Relaxed structures: Pca21 HfO2(100) on Fm-3m BaS(100)

4 cells of HfO2(100) on 5 of BaS(100), with [001] along [01-3]; the film is strained by +0.7% and +0.3% in the plane and −0.2% along its normal. The learned potential PET-MAD placed the film on the substrate, for up to three pairs of terminations. DFT then relaxed up to 6 Å on each side of the interface, with the rest of the substrate held and the rest of the film rigid, and the same atoms of each slab alone.

The interface (30 Ba, 56 Hf, 112 O and 30 S atoms), relaxed in r2SCAN+rVV10:
228
Lattice="4.517 9.034 0 -9.034 4.517 0 0 0 50.4" pbc="T T F"
Ba -2.255 2.259 7.083
S -9.032 4.519 7.089
S -4.515 4.519 7.089
S 0.002 4.519 7.089
Ba -6.772 6.776 7.083
Ba -2.255 6.776 7.083
Ba 2.262 6.776 7.083
S -4.515 9.036 7.089
S 0.002 9.036 7.089
Ba -2.255 11.293 7.083
S -2.257 2.264 10.215
Ba -9.03 4.521 10.223
Ba -4.513 4.521 10.223
Ba 0.004 4.521 10.223
S -6.774 6.781 10.215
S -2.257 6.781 10.215
S 2.26 6.781 10.215
Ba -4.513 9.038 10.223
Ba 0.004 9.038 10.223
S -2.257 11.298 10.215
S 0 0 13.432
Ba -2.259 2.259 13.432
S -4.517 4.517 13.432
S 0 4.517 13.432
Ba -6.775 6.776 13.432
Ba -2.259 6.776 13.432
Ba 2.259 6.776 13.432
S -4.517 9.034 13.432
S 0 9.034 13.432
Ba -2.258 11.293 13.432
Ba 0 0 16.626
S -2.259 2.259 16.626
Ba -4.517 4.517 16.626
Ba 0 4.517 16.626
S -6.775 6.776 16.626
S -2.259 6.776 16.626
S 2.259 6.776 16.626
Ba -4.517 9.034 16.626
Ba 0 9.034 16.626
S -2.258 11.293 16.626
Ba -6.782 6.758 19.744
Ba -2.29 2.229 19.797
S -9.011 4.539 19.843
S 0.012 4.49 19.793
Ba 2.244 6.792 19.827
S -4.54 8.985 19.815
Ba -2.229 11.32 19.793
S -4.512 4.588 19.904
Ba -2.258 6.768 19.856
S -0.042 8.992 19.868
S -2.134 2.18 22.787
S -2.242 11.428 22.779
S 2.123 6.636 22.91
Ba -0.052 4.49 22.98
Ba -4.441 9.239 22.976
Ba 4.382 8.893 23.149
Ba -0.03 9.056 23.213
Ba -4.363 4.354 23.295
S -2.354 6.766 23.312
S -6.562 7.281 24.185
O -7.779 4.88 25.525
O -0.499 7.637 25.537
O -4.991 9.875 25.512
O -3.192 3.094 25.573
O 0.121 4.196 25.6
O 2.698 8.503 25.625
O -4.215 5.886 25.686
O -1.639 10.469 25.722
Hf -2.388 6.793 25.982
Hf 2.219 4.546 26.05
Hf -6.07 5.79 26.458
Hf -1.446 3.549 26.629
Hf -4.658 2.344 26.674
Hf 1.062 7.923 26.707
Hf 4.265 9.043 26.726
Hf -3.388 10.197 26.703
O -3.153 8.22 27.094
O -5.715 3.902 27.225
O 1.448 6.018 27.204
O -1.116 1.692 27.294
O -1.91 5.412 27.427
O -6.458 7.627 27.419
O 0.555 9.756 27.684
O -4.005 11.957 27.7
O -3.046 3.084 28.132
O -7.58 5.344 28.076
O -4.979 9.732 28.139
O -0.444 7.528 28.176
O -0.035 3.792 28.39
O -4.598 6.027 28.401
O 2.629 8.38 28.363
O -1.96 10.608 28.389
Hf -2.341 1.353 29.049
Hf -6.861 3.617 29.016
Hf -0.059 5.76 28.991
Hf -4.583 7.978 28.985
Hf 1.118 2.412 29.32
Hf -3.417 4.694 29.32
Hf -5.537 11.308 29.332
Hf -1.027 9.082 29.35
O -2.767 7.973 29.831
O -0.517 1.268 29.915
O -5.045 3.512 29.897
O 1.75 5.724 29.859
O -1.573 5.169 30.294
O -6.091 7.427 30.301
O 0.732 9.646 30.364
O -3.788 11.909 30.355
O -2.685 2.891 30.632
O -7.196 5.153 30.612
O -0.433 7.391 30.673
O -4.944 9.649 30.664
O 0.612 3.445 31.108
O -3.905 5.704 31.108
O 2.87 7.962 31.108
O -1.647 10.221 31.108
Hf 0.053 0.118 31.629
Hf -4.464 2.376 31.629
Hf 2.312 4.635 31.629
Hf -2.205 6.893 31.629
Hf -1.231 3.585 31.967
Hf -5.748 5.843 31.967
Hf 1.027 8.101 31.967
Hf -3.49 10.36 31.967
O -1.161 1.507 32.49
O -5.678 3.766 32.49
O 1.097 6.024 32.49
O -3.42 8.283 32.49
O -1.896 5.324 33.021
O -6.413 7.583 33.021
O 0.362 9.841 33.021
O -4.155 12.1 33.021
O -3.027 3.066 33.182
O -7.544 5.324 33.182
O -0.768 7.583 33.182
O -5.285 9.841 33.182
O -0.032 3.765 33.713
O -4.549 6.024 33.713
O 2.226 8.282 33.713
O -2.291 10.541 33.713
Hf -2.36 1.326 34.235
Hf -6.877 3.584 34.235
Hf -0.101 5.843 34.235
Hf -4.618 8.101 34.235
Hf 1.183 2.377 34.574
Hf -3.334 4.635 34.574
Hf 3.441 6.894 34.574
Hf -1.076 9.152 34.574
O -0.517 1.187 35.095
O -5.034 3.445 35.095
O 1.742 5.704 35.095
O -2.775 7.962 35.095
O -1.54 5.146 35.627
O -6.057 7.404 35.627
O 0.719 9.663 35.627
O -3.799 11.921 35.627
O -2.669 2.887 35.788
O -7.186 5.146 35.788
O -0.41 7.404 35.788
O -4.927 9.663 35.788
O 0.612 3.445 36.32
O -3.905 5.704 36.32
O 2.87 7.962 36.32
O -1.647 10.221 36.32
Hf 0.053 0.118 36.841
Hf -4.464 2.376 36.841
Hf 2.312 4.635 36.841
Hf -2.205 6.893 36.841
Hf -1.231 3.585 37.179
Hf -5.748 5.843 37.179
Hf 1.027 8.101 37.179
Hf -3.49 10.36 37.179
O -1.161 1.507 37.701
O -5.678 3.766 37.701
O 1.097 6.024 37.701
O -3.42 8.283 37.701
O -1.891 5.313 38.18
O -6.408 7.572 38.18
O 0.367 9.83 38.18
O -4.15 12.089 38.18
O -3.009 3.056 38.491
O -7.526 5.315 38.491
O -0.75 7.573 38.491
O -5.267 9.832 38.491
O 0.022 3.802 38.905
O -4.495 6.06 38.905
O 2.281 8.319 38.905
O -2.236 10.577 38.905
Hf -2.361 1.289 39.479
Hf -6.878 3.547 39.479
Hf -0.102 5.806 39.479
Hf -4.619 8.064 39.479
Hf 1.153 2.387 39.798
Hf -3.364 4.646 39.798
Hf 3.412 6.904 39.798
Hf -1.105 9.163 39.798
O -0.568 1.377 40.395
O -5.085 3.636 40.395
O 1.691 5.894 40.395
O -2.826 8.153 40.395
O -1.619 5.198 40.728
O -6.136 7.457 40.728
O 0.64 9.715 40.728
O -3.877 11.974 40.728
O -2.767 2.963 41.274
O -7.284 5.222 41.274
O -0.508 7.48 41.274
O -5.025 9.739 41.274
O 0.575 3.712 41.516
O -3.942 5.97 41.516
O 2.834 8.229 41.516
O -1.683 10.487 41.516
Hf -0.023 0.101 42.203
Hf -4.54 2.36 42.203
Hf 2.236 4.618 42.203
Hf -2.281 6.877 42.203
Hf -1.194 3.584 42.376
Hf -5.711 5.842 42.376
Hf 1.065 8.101 42.376
Hf -3.452 10.359 42.376
O -0.691 1.754 43.122
O -5.208 4.013 43.122
O 1.568 6.271 43.122
O -2.949 8.53 43.122
O -1.694 5.264 43.31
O -6.211 7.522 43.31
O 0.565 9.781 43.31
O -3.952 12.039 43.31

The strained slab of Pca21 HfO2(100) alone (56 Hf and 112 O atoms), relaxed in r2SCAN+rVV10:
168
Lattice="4.517 9.034 0 -9.034 4.517 0 0 0 32" pbc="T T F"
O -2.861 3.002 7.103
O -7.366 5.269 7.103
O -0.591 7.527 7.103
O -5.119 9.778 7.103
O 0.503 3.952 7.303
O -4.003 6.212 7.306
O 2.773 8.47 7.306
O -1.756 10.728 7.303
Hf 0.031 0.143 8.036
Hf -4.499 2.395 8.035
Hf 2.277 4.653 8.035
Hf -2.228 6.918 8.036
Hf -1.219 3.498 8.209
Hf -5.723 5.759 8.21
Hf 1.052 8.017 8.21
Hf -3.477 10.273 8.209
O -0.944 1.624 8.894
O -5.46 3.882 8.895
O 1.315 6.141 8.895
O -3.202 8.399 8.895
O -1.799 5.28 9.138
O -6.316 7.537 9.139
O 0.46 9.796 9.139
O -4.057 12.055 9.138
O -2.959 3.017 9.678
O -7.478 5.275 9.677
O -0.703 7.533 9.677
O -5.218 9.793 9.678
O 0.116 3.819 10.023
O -4.404 6.077 10.026
O 2.372 8.336 10.026
O -2.143 10.595 10.023
Hf -2.343 1.294 10.609
Hf -6.86 3.552 10.608
Hf -0.085 5.81 10.608
Hf -4.602 8.069 10.609
Hf 1.144 2.343 10.925
Hf -3.374 4.601 10.925
Hf 3.402 6.859 10.925
Hf -1.115 9.118 10.925
O -0.531 1.225 11.497
O -5.048 3.483 11.497
O 1.728 5.741 11.497
O -2.789 8 11.497
O -1.572 5.137 11.915
O -6.089 7.396 11.915
O 0.687 9.655 11.915
O -3.83 11.913 11.915
O -2.69 2.862 12.223
O -7.207 5.121 12.223
O -0.432 7.38 12.223
O -4.949 9.638 12.223
O 0.599 3.427 12.703
O -3.918 5.685 12.703
O 2.858 7.944 12.703
O -1.659 10.202 12.703
Hf 0.041 0.099 13.224
Hf -4.476 2.358 13.224
Hf 2.299 4.616 13.224
Hf -2.218 6.875 13.224
Hf -1.244 3.566 13.562
Hf -5.761 5.824 13.562
Hf 1.015 8.083 13.562
Hf -3.502 10.341 13.562
O -1.174 1.488 14.085
O -5.691 3.747 14.085
O 1.085 6.006 14.085
O -3.432 8.264 14.085
O -1.909 5.306 14.616
O -6.426 7.564 14.616
O 0.35 9.823 14.616
O -4.167 12.081 14.616
O -3.039 3.047 14.777
O -7.556 5.306 14.777
O -0.781 7.564 14.777
O -5.298 9.823 14.777
O -0.045 3.747 15.308
O -4.562 6.005 15.308
O 2.214 8.264 15.308
O -2.303 10.522 15.308
Hf -2.372 1.307 15.83
Hf -6.889 3.566 15.83
Hf -0.114 5.824 15.83
Hf -4.631 8.083 15.83
Hf 1.17 2.358 16.168
Hf -3.347 4.617 16.168
Hf 3.429 6.875 16.168
Hf -1.088 9.134 16.168
O -0.529 1.168 16.69
O -5.046 3.427 16.69
O 1.729 5.685 16.69
O -2.788 7.944 16.69
O -1.553 5.127 17.222
O -6.069 7.386 17.222
O 0.706 9.644 17.222
O -3.811 11.903 17.222
O -2.681 2.869 17.383
O -7.198 5.127 17.383
O -0.423 7.386 17.383
O -4.94 9.644 17.383
O 0.599 3.427 17.914
O -3.918 5.685 17.914
O 2.858 7.944 17.914
O -1.659 10.202 17.914
Hf 0.041 0.099 18.436
Hf -4.476 2.358 18.436
Hf 2.299 4.616 18.436
Hf -2.218 6.875 18.436
Hf -1.244 3.566 18.773
Hf -5.761 5.824 18.773
Hf 1.015 8.083 18.773
Hf -3.502 10.341 18.773
O -1.174 1.488 19.296
O -5.691 3.747 19.296
O 1.085 6.006 19.296
O -3.432 8.264 19.296
O -1.904 5.295 19.774
O -6.421 7.553 19.774
O 0.355 9.812 19.774
O -4.162 12.07 19.774
O -3.021 3.038 20.086
O -7.538 5.296 20.086
O -0.763 7.555 20.086
O -5.28 9.813 20.086
O 0.01 3.783 20.499
O -4.507 6.042 20.499
O 2.268 8.3 20.499
O -2.249 10.559 20.499
Hf -2.373 1.27 21.074
Hf -6.89 3.529 21.074
Hf -0.115 5.787 21.074
Hf -4.632 8.046 21.074
Hf 1.141 2.369 21.393
Hf -3.376 4.627 21.393
Hf 3.399 6.886 21.393
Hf -1.118 9.144 21.393
O -0.58 1.358 21.99
O -5.097 3.617 21.99
O 1.678 5.875 21.99
O -2.839 8.134 21.99
O -1.631 5.179 22.323
O -6.148 7.438 22.323
O 0.627 9.697 22.323
O -3.89 11.955 22.323
O -2.779 2.945 22.868
O -7.296 5.203 22.868
O -0.521 7.462 22.868
O -5.038 9.72 22.868
O 0.563 3.693 23.111
O -3.954 5.951 23.111
O 2.821 8.21 23.111
O -1.696 10.468 23.111
Hf -0.035 0.083 23.797
Hf -4.552 2.341 23.797
Hf 2.223 4.6 23.797
Hf -2.294 6.858 23.797
Hf -1.206 3.565 23.971
Hf -5.723 5.823 23.971
Hf 1.052 8.082 23.971
Hf -3.465 10.34 23.971
O -0.703 1.736 24.717
O -5.22 3.994 24.717
O 1.555 6.253 24.717
O -2.962 8.511 24.717
O -1.706 5.245 24.904
O -6.223 7.504 24.904
O 0.552 9.762 24.904
O -3.965 12.021 24.904
